Relaxed surfaces of AlPt2Te6 (P-31m)

Miller indices refer to the conventional cell with roughly a = 7.0 Å, c = 5.3 Å. A slab's termination, or an adsorbate's site, needn't be the most stable one. Unless it was free, the lattice is the bulk crystal's, which may come from another functional.

A (0001) slab (3 Al, 6 Pt and 18 Te atoms), relaxed in r2SCAN+D4:
27
Lattice="6.9301 0 0 -3.4651 6.0017 0 0 0 28.6294" pbc="T T F"
Te 4.494 0 7.288
Te 1.218 2.11 7.288
Te -2.247 3.892 7.288
Al 0 0 8.606
Pt 3.465 2.001 8.787
Pt 0 4.001 8.787
Te 2.307 0 10.156
Te -1.154 1.998 10.156
Te 2.311 4.003 10.156
Te 4.585 0 12.887
Te 1.172 2.031 12.887
Te -2.293 3.971 12.887
Al 0 0 14.315
Pt 3.465 2.001 14.315
Pt 0 4.001 14.315
Te 2.345 0 15.743
Te -1.172 2.031 15.743
Te 2.293 3.971 15.743
Te 4.623 0 18.473
Te 1.154 1.998 18.473
Te -2.311 4.003 18.473
Pt 3.465 2.001 19.842
Pt 0 4.001 19.842
Al 0 0 20.023
Te 2.437 0 21.341
Te -1.218 2.11 21.341
Te 2.247 3.892 21.341
